Relaxed crystal structures

CaBe2P2 (P-3m1), relaxed in LAK:
{"group": "P-3m1", "cell": {"a": 3.758, "c": 6.6}, "sites": [["Ca", "1a", 0, 0, 0], ["Be", "2d", "1/3", "2/3", 0.3783], ["P", "2d", "1/3", "2/3", 0.7155]]}

SrZn2P2 (P-3m1), relaxed in LAK:
{"group": "P-3m1", "cell": {"a": 4.132, "c": 7.163}, "sites": [["Sr", "1a", 0, 0, 0], ["Zn", "2d", "1/3", "2/3", 0.373], ["P", "2d", "1/3", "2/3", 0.7252]]}

Ba2ZnP2 (Ibam), relaxed in LAK:
{"group": "Ibam", "cell": {"a": 13.309, "b": 6.842, "c": 6.472}, "sites": [["Zn", "4a", 0, 0, 0.25], ["Ba", "8j", 0.3601, 0.193, 0], ["P", "8j", 0.1054, 0.1987, 0]]}

K2SiP2 (Ibam), relaxed in LAK:
{"group": "Ibam", "cell": {"a": 12.917, "b": 6.834, "c": 6.107}, "sites": [["Si", "4a", 0, 0, 0.25], ["K", "8j", 0.3532, 0.1598, 0], ["P", "8j", 0.0955, 0.1663, 0]]}

BaMg2P2 (P-3m1), relaxed in LAK:
{"group": "P-3m1", "cell": {"a": 4.376, "c": 7.644}, "sites": [["Ba", "1a", 0, 0, 0], ["Mg", "2d", "1/3", "2/3", 0.379], ["P", "2d", "1/3", "2/3", 0.7198]]}

Ca2ZnP2 (Cmc21), relaxed in LAK:
{"group": "Cmc2_1", "cell": {"a": 4.085, "b": 15.559, "c": 7.035}, "sites": [["Ca", "4a", 0, 0.2968, 0.525], ["Ca", "4a", 0, 0.4673, 0.1889], ["Zn", "4a", 0, 0.0949, 0.3421], ["P", "4a", 0, 0.0621, -0.0166], ["P", "4a", 0, 0.3294, -0.0721]]}

Sr2ZnP2 (Cmc21), relaxed in LAK:
{"group": "Cmc2_1", "cell": {"a": 4.194, "b": 17.215, "c": 7.37}, "sites": [["Sr", "4a", 0, 0.2947, 0.525], ["Sr", "4a", 0, 0.4715, 0.21], ["Zn", "4a", 0, 0.1169, 0.3184], ["P", "4a", 0, 0.0718, 0.008], ["P", "4a", 0, 0.3349, -0.0577]]}

Sr2MgP2 (Cmc21), relaxed in LAK:
{"group": "Cmc2_1", "cell": {"a": 4.347, "b": 16.46, "c": 7.603}, "sites": [["Sr", "4a", 0, 0.296, 0.525], ["Sr", "4a", 0, 0.4624, 0.1905], ["Mg", "4a", 0, 0.0943, 0.3377], ["P", "4a", 0, 0.0588, -0.0104], ["P", "4a", 0, 0.3307, -0.0824]]}

Ba2MgP2 (Cmc21), relaxed in LAK:
{"group": "Cmc2_1", "cell": {"a": 4.508, "b": 17.09, "c": 8.096}, "sites": [["Ba", "4a", 0, 0.2964, 0.525], ["Ba", "4a", 0, 0.4568, 0.1956], ["Mg", "4a", 0, 0.0923, 0.3361], ["P", "4a", 0, 0.0549, 0.003], ["P", "4a", 0, 0.3343, -0.0947]]}

Mg2ZnP2 (P3m1), relaxed in LAK:
{"group": "P3m1", "cell": {"a": 4.036, "c": 6.552}, "sites": [["Mg", "1a", 0, 0, 0], ["Mg", "1b", "1/3", "2/3", 0.3575], ["Zn", "1c", "2/3", "1/3", 0.6318], ["P", "1b", "1/3", "2/3", 0.7485], ["P", "1c", "2/3", "1/3", 0.2264]]}

Sr2MgP2 (Ibam), relaxed in LAK:
{"group": "Ibam", "cell": {"a": 12.508, "b": 6.804, "c": 6.283}, "sites": [["Mg", "4a", 0, 0, 0.25], ["Sr", "8j", 0.3565, 0.1734, 0], ["P", "8j", 0.1113, 0.2191, 0]]}

Sr2MgP2 (Ibam), relaxed in HSE06:
{"group": "Ibam", "cell": {"a": 12.311, "b": 6.891, "c": 6.254}, "sites": [["Mg", "4a", 0, 0, 0.25], ["Sr", "8j", 0.3564, 0.1682, 0], ["P", "8j", 0.1109, 0.2228, 0]]}

Sr2BeP2 (Ibam), relaxed in LAK:
{"group": "Ibam", "cell": {"a": 12.367, "b": 6.338, "c": 6.012}, "sites": [["Be", "4a", 0, 0, 0.25], ["Sr", "8j", 0.361, 0.1973, 0], ["P", "8j", 0.104, 0.1924, 0]]}

Ca2MgP2 (Ibam), relaxed in LAK:
{"group": "Ibam", "cell": {"a": 11.523, "b": 6.866, "c": 5.968}, "sites": [["Mg", "4a", 0, 0, 0.25], ["Ca", "8j", 0.3579, 0.1578, 0], ["P", "8j", 0.1131, 0.2366, 0]]}

Ca2BeP2 (Ibam), relaxed in LAK:
{"group": "Ibam", "cell": {"a": 11.702, "b": 5.993, "c": 5.76}, "sites": [["Be", "4a", 0, 0, 0.25], ["Ca", "8j", 0.3612, 0.1984, 0], ["P", "8j", 0.109, 0.2032, 0]]}
